Relaxed structures: Fm-3m CaSe(100) on P63/mmc Na3P(0001)

6 cells of CaSe(100) on 5 of Na3P(0001), with [01-1] along [1-100]; the film is strained by +1.4% and −2.5% in the plane and +0.4% along its normal. The learned potential PET-MAD placed the film on the substrate, for up to three pairs of terminations. DFT then relaxed up to 6 Å on each side of the interface, with the rest of the substrate held and the rest of the film rigid, and the same atoms of each slab alone.

The interface (42 Ca, 90 Na, 30 P and 42 Se atoms), relaxed in r2SCAN+rVV10:
204
Lattice="0 8.4854 0 -12.2477 -4.2427 0 0 0 60.48" pbc="T T F"
Na -9.797 -2.825 7.796
Na -7.347 1.418 7.796
Na -2.448 1.418 7.796
Na -4.898 5.66 7.796
Na 0.001 5.66 7.796
P -7.35 -1.414 9.214
P -9.8 2.829 9.214
P -4.901 2.829 9.214
P -0.002 2.829 9.214
P -2.451 7.072 9.214
Na -9.797 0 9.28
Na -4.899 0 9.28
Na 0.001 0 9.28
Na -7.348 4.243 9.28
Na -2.449 4.243 9.28
Na -9.805 -2.831 10.727
Na -7.356 1.411 10.727
Na -2.457 1.411 10.727
Na -4.906 5.654 10.727
Na -0.007 5.654 10.727
Na -7.36 -1.415 12.117
Na -9.81 2.828 12.117
Na -4.911 2.828 12.117
Na -0.012 2.828 12.117
Na -2.461 7.071 12.117
P -9.798 -2.829 13.591
Na -9.798 0 13.591
Na -4.899 0 13.591
Na 0 0 13.591
P -7.349 1.414 13.591
P -2.45 1.414 13.591
Na -7.349 4.243 13.591
Na -2.45 4.243 13.591
P -4.899 5.657 13.591
P 0 5.657 13.591
Na -7.349 -1.414 15.062
Na -9.798 2.829 15.062
Na -4.899 2.829 15.062
Na 0 2.829 15.062
Na -2.45 7.071 15.062
Na -9.798 -2.829 16.487
Na -7.349 1.414 16.487
Na -2.45 1.414 16.487
Na -4.899 5.657 16.487
Na 0 5.657 16.487
P -7.349 -1.414 17.958
Na -9.798 0 17.958
Na -4.899 0 17.958
Na 0 0 17.958
P -9.798 2.829 17.958
P -4.899 2.829 17.958
P 0 2.829 17.958
Na -7.349 4.243 17.958
Na -2.45 4.243 17.958
P -2.45 7.071 17.958
Na -9.798 -2.829 19.429
Na -7.349 1.414 19.429
Na -2.45 1.414 19.429
Na -4.899 5.657 19.429
Na 0 5.657 19.429
Na -7.349 -1.414 20.854
Na -9.798 2.829 20.854
Na -4.899 2.829 20.854
Na 0 2.829 20.854
Na -2.45 7.071 20.854
P -9.798 -2.829 22.325
Na -9.798 0 22.325
Na -4.899 0 22.325
Na 0 0 22.325
P -7.349 1.414 22.325
P -2.45 1.414 22.325
Na -7.349 4.243 22.325
Na -2.45 4.243 22.325
P -4.899 5.657 22.325
P 0 5.657 22.325
Na -7.349 -1.414 23.796
Na -9.798 2.829 23.796
Na -4.899 2.829 23.796
Na 0 2.829 23.796
Na -2.45 7.071 23.796
Na -9.798 -2.829 25.221
Na -7.349 1.414 25.221
Na -2.45 1.414 25.221
Na -4.899 5.657 25.221
Na 0 5.657 25.221
P -7.349 -1.414 26.692
Na -9.798 0 26.692
Na -4.899 0 26.692
Na 0 0 26.692
P -9.798 2.829 26.692
P -4.899 2.829 26.692
P 0 2.829 26.692
Na -7.349 4.243 26.692
Na -2.45 4.243 26.692
P -2.45 7.071 26.692
Na -2.445 1.431 28.183
Na -4.815 5.506 28.157
Na -0.084 5.509 28.154
Na -9.567 -2.647 28.256
Na -7.585 1.593 28.256
Na -6.76 -1.07 29.491
Na -10.39 3.171 29.491
Na -12.214 -1.744 29.562
Na -4.93 2.482 29.561
Na -2.45 7.232 29.557
Na -2.456 4.272 30.735
Na -7.342 4.378 30.736
Na -9.809 0.137 30.753
P -4.885 5.732 30.974
P -0.022 5.728 30.971
P -9.944 -2.799 31.18
P -7.208 1.444 31.18
P -2.453 1.455 31.295
Na -4.864 -0.025 31.765
Na -0.043 8.46 31.759
Na -7.76 -1.28 32.259
Na -9.387 2.971 32.261
Na -4.844 3.19 32.265
Na -0.072 3.186 32.266
Na -2.453 7.011 32.346
Ca -2.454 1.327 34.561
Ca -10.549 -2.95 34.781
Se -4.466 -0.84 34.782
Ca -6.608 1.292 34.782
Se -0.443 7.645 34.781
Se -8.565 -0.839 34.928
Se -8.591 3.404 34.93
Ca -10.683 1.266 34.977
Se -4.505 3.388 34.986
Se -0.403 3.389 34.987
Ca -6.472 5.508 34.977
Ca -2.454 5.452 35.111
Se -10.605 -2.966 37.826
Ca -4.489 -0.794 37.805
Se -6.55 1.277 37.827
Se -2.453 1.28 37.815
Ca -0.419 7.691 37.805
Ca -8.576 -0.84 37.855
Se -10.639 1.287 37.865
Ca -8.579 3.402 37.856
Ca -4.497 3.36 37.884
Ca -0.411 3.359 37.884
Se -6.516 5.53 37.865
Se -2.454 5.53 37.909
Ca -10.619 -2.961 40.812
Se -8.578 -0.84 40.812
Se -4.495 -0.84 40.812
Ca -10.619 1.281 40.812
Ca -6.536 1.281 40.812
Ca -2.454 1.281 40.812
Se -8.578 3.403 40.812
Se -4.495 3.403 40.812
Se -0.412 3.403 40.812
Ca -6.536 5.524 40.812
Ca -2.454 5.524 40.812
Se -0.412 7.645 40.812
Se -10.619 -2.961 43.784
Ca -8.578 -0.84 43.784
Ca -4.495 -0.84 43.784
Se -10.619 1.281 43.784
Se -6.536 1.281 43.784
Se -2.454 1.281 43.784
Ca -8.578 3.403 43.784
Ca -4.495 3.403 43.784
Ca -0.412 3.403 43.784
Se -6.536 5.524 43.784
Se -2.454 5.524 43.784
Ca -0.412 7.645 43.784
Ca -10.619 -2.961 46.755
Se -8.578 -0.84 46.755
Se -4.495 -0.84 46.755
Ca -10.619 1.281 46.755
Ca -6.536 1.281 46.755
Ca -2.454 1.281 46.755
Se -8.578 3.403 46.755
Se -4.495 3.403 46.755
Se -0.412 3.403 46.755
Ca -6.536 5.524 46.755
Ca -2.454 5.524 46.755
Se -0.412 7.645 46.755
Se -10.62 -2.962 49.695
Ca -8.578 -0.841 49.738
Ca -4.495 -0.841 49.738
Se -10.62 1.281 49.695
Se -6.538 1.281 49.695
Se -2.455 1.281 49.695
Ca -8.578 3.402 49.738
Ca -4.495 3.402 49.738
Ca -0.412 3.402 49.738
Se -6.538 5.523 49.695
Se -2.455 5.523 49.695
Ca -0.412 7.645 49.738
Ca -10.618 -2.963 52.594
Ca -10.618 1.28 52.594
Ca -6.535 1.28 52.594
Ca -2.453 1.28 52.594
Ca -6.535 5.523 52.594
Ca -2.453 5.523 52.594
Se -8.577 -0.841 52.709
Se -4.495 -0.841 52.709
Se -8.577 3.402 52.709
Se -4.495 3.402 52.709
Se -0.412 3.402 52.709
Se -0.412 7.644 52.709

The strained slab of Fm-3m CaSe(100) alone (42 Ca and 42 Se atoms), relaxed in r2SCAN+rVV10:
84
Lattice="0 8.4854 0 -12.2477 -4.2427 0 0 0 32" pbc="T T F"
Se -8.577 -0.84 7.074
Se -4.495 -0.841 7.074
Se -8.578 3.402 7.074
Se -4.495 3.402 7.075
Se -0.412 3.402 7.075
Se -0.412 7.644 7.074
Ca -10.617 -2.963 7.19
Ca -10.619 1.28 7.19
Ca -6.537 1.28 7.19
Ca -2.453 1.279 7.188
Ca -6.534 5.523 7.19
Ca -2.452 5.521 7.192
Ca -8.579 -0.841 10.046
Ca -4.496 -0.841 10.046
Ca -8.578 3.402 10.047
Ca -4.495 3.402 10.046
Ca -0.413 3.402 10.046
Ca -0.413 7.645 10.047
Se -10.621 -2.962 10.088
Se -10.621 1.281 10.088
Se -6.537 1.281 10.088
Se -2.455 1.28 10.088
Se -6.537 5.524 10.088
Se -2.455 5.524 10.089
Ca -10.618 -2.961 13.03
Se -8.577 -0.839 13.03
Se -4.494 -0.84 13.03
Ca -10.618 1.282 13.03
Ca -6.535 1.282 13.03
Ca -2.453 1.282 13.03
Se -8.577 3.403 13.03
Se -4.494 3.403 13.03
Se -0.412 3.403 13.03
Ca -6.535 5.525 13.03
Ca -2.453 5.525 13.03
Se -0.412 7.646 13.03
Se -10.618 -2.961 16.001
Ca -8.577 -0.839 16.001
Ca -4.494 -0.84 16.001
Se -10.618 1.282 16.001
Se -6.535 1.282 16.001
Se -2.453 1.282 16.001
Ca -8.577 3.403 16.001
Ca -4.494 3.403 16.001
Ca -0.412 3.403 16.001
Se -6.535 5.525 16.001
Se -2.453 5.525 16.001
Ca -0.412 7.646 16.001
Ca -10.618 -2.961 18.972
Se -8.577 -0.839 18.972
Se -4.494 -0.84 18.972
Ca -10.618 1.282 18.972
Ca -6.535 1.282 18.972
Ca -2.453 1.282 18.972
Se -8.577 3.403 18.972
Se -4.494 3.403 18.972
Se -0.412 3.403 18.972
Ca -6.535 5.525 18.972
Ca -2.453 5.525 18.972
Se -0.412 7.646 18.972
Se -10.62 -2.962 21.912
Se -10.62 1.281 21.912
Se -6.537 1.281 21.912
Se -2.454 1.281 21.912
Se -6.537 5.524 21.912
Se -2.454 5.524 21.912
Ca -8.577 -0.84 21.955
Ca -4.494 -0.84 21.955
Ca -8.577 3.403 21.955
Ca -4.494 3.403 21.955
Ca -0.412 3.403 21.955
Ca -0.412 7.645 21.955
Ca -10.617 -2.962 24.812
Ca -10.617 1.281 24.812
Ca -6.535 1.281 24.812
Ca -2.452 1.281 24.812
Ca -6.535 5.523 24.812
Ca -2.452 5.523 24.812
Se -8.576 -0.84 24.926
Se -4.494 -0.841 24.926
Se -8.576 3.402 24.926
Se -4.494 3.402 24.926
Se -0.411 3.402 24.926
Se -0.411 7.645 24.926
